Relaxed structures: Ge3AsP2

Sheets with different numbers of layers were taken from layered Ge3AsP2, stacked as in the bulk. Each sheet stands free in vacuum, and its atoms and in-plane lattice relaxed.

Ge3AsP2 (C2/m), relaxed in r2SCAN+D3(BJ):
{"group": "C2/m", "cell": {"a": 15.715, "b": 3.676, "c": 9.422, "beta": 103.31}, "sites": [["As", "4i", 0.0321, 0, 0.3355], ["Ge", "4i", 0.0689, 0, 0.0928], ["Ge", "4i", 0.1301, 0.5, 0.43], ["Ge", "4i", 0.2421, 0.5, 0.2871], ["P", "4i", 0.1544, 0.5, 0.0509], ["P", "4i", 0.1623, 0.5, 0.6846]]}

Ge3AsP2 (C2/m), relaxed in rVV10:
{"group": "C2/m", "cell": {"a": 15.709, "b": 3.771, "c": 9.508, "beta": 101.59}, "sites": [["As", "4i", 0.0303, 0, 0.338], ["Ge", "4i", 0.07, 0, 0.0911], ["Ge", "4i", 0.1293, 0.5, 0.4324], ["Ge", "4i", 0.2448, 0.5, 0.2835], ["P", "4i", 0.1577, 0.5, 0.047], ["P", "4i", 0.1582, 0.5, 0.6892]]}

A sheet of Ge3AsP2 (C2/m), 1 layer, relaxed in r2SCAN+D3(BJ):
12
Lattice="10.8623 -0.0015 0 -0.6152 3.6051 0 0 0 17.9375" pbc="T T F"
P 4.782 0.816 6.556
As 7.83 3.191 7.118
P 1.264 2.071 7.263
Ge 3.524 2.456 7.669
Ge 6.719 1.147 7.813
Ge 1.168 0.199 8.692
Ge 9.079 3.404 9.246
Ge 3.528 2.457 10.125
Ge 6.723 1.147 10.269
P 8.983 1.533 10.674
As 2.417 0.412 10.82
P 5.465 2.788 11.381

A sheet of Ge3AsP2 (C2/m), 1 layer, relaxed in rVV10:
12
Lattice="11.088 -0.0003 0 -0.6276 3.6777 0 0 0 17.9375" pbc="T T F"
P 4.874 0.832 6.503
As 7.996 3.257 7.067
P 1.293 2.113 7.228
Ge 3.593 2.506 7.643
Ge 6.854 1.17 7.776
Ge 1.194 0.204 8.685
Ge 9.267 3.474 9.252
Ge 3.606 2.508 10.161
Ge 6.867 1.172 10.294
P 9.168 1.564 10.709
As 2.464 0.42 10.87
P 5.587 2.846 11.434

A sheet of Ge3AsP2 (C2/m), 2 layers, relaxed in r2SCAN+D3(BJ):
24
Lattice="10.898 -0.0005 0 -0.6169 3.6151 0 0 0 24.5582" pbc="T T F"
P 4.801 0.819 6.492
As 7.854 3.2 7.063
P 1.266 2.076 7.191
Ge 3.532 2.463 7.594
Ge 6.741 1.15 7.75
Ge 1.167 0.199 8.617
Ge 9.11 3.415 9.192
Ge 3.551 2.466 10.046
Ge 6.744 1.151 10.205
P 9.002 1.536 10.616
As 2.443 0.417 10.732
P 5.483 2.796 11.307
P 0.438 1.935 13.251
As 4.095 0.699 13.827
P 7.817 3.194 13.942
Ge 10.075 3.579 14.354
Ge 2.37 2.265 14.513
Ge 7.709 1.316 15.366
Ge 5.371 0.917 15.941
Ge 10.078 3.58 16.808
Ge 2.389 2.268 16.964
P 4.655 2.654 17.367
As 8.965 1.53 17.495
P 1.737 0.296 18.066

A sheet of Ge3AsP2 (C2/m), 2 layers, relaxed in rVV10:
24
Lattice="11.1396 -0.0011 0 -0.6307 3.6963 0 0 0 24.5582" pbc="T T F"
P 4.892 0.835 6.461
As 8.014 3.269 7.044
P 1.285 2.121 7.168
Ge 3.594 2.515 7.582
Ge 6.871 1.173 7.745
Ge 1.18 0.201 8.622
Ge 9.3 3.489 9.226
Ge 3.627 2.521 10.095
Ge 6.889 1.176 10.265
P 9.193 1.569 10.682
As 2.486 0.424 10.792
P 5.6 2.858 11.391
P 0.452 1.979 13.167
As 4.197 0.716 13.767
P 7.999 3.267 13.876
Ge 10.302 3.66 14.293
Ge 2.425 2.316 14.463
Ge 7.891 1.347 15.332
Ge 5.502 0.939 15.936
Ge 10.32 3.663 16.813
Ge 2.458 2.321 16.976
P 4.767 2.715 17.39
As 9.178 1.566 17.514
P 1.791 0.306 18.097
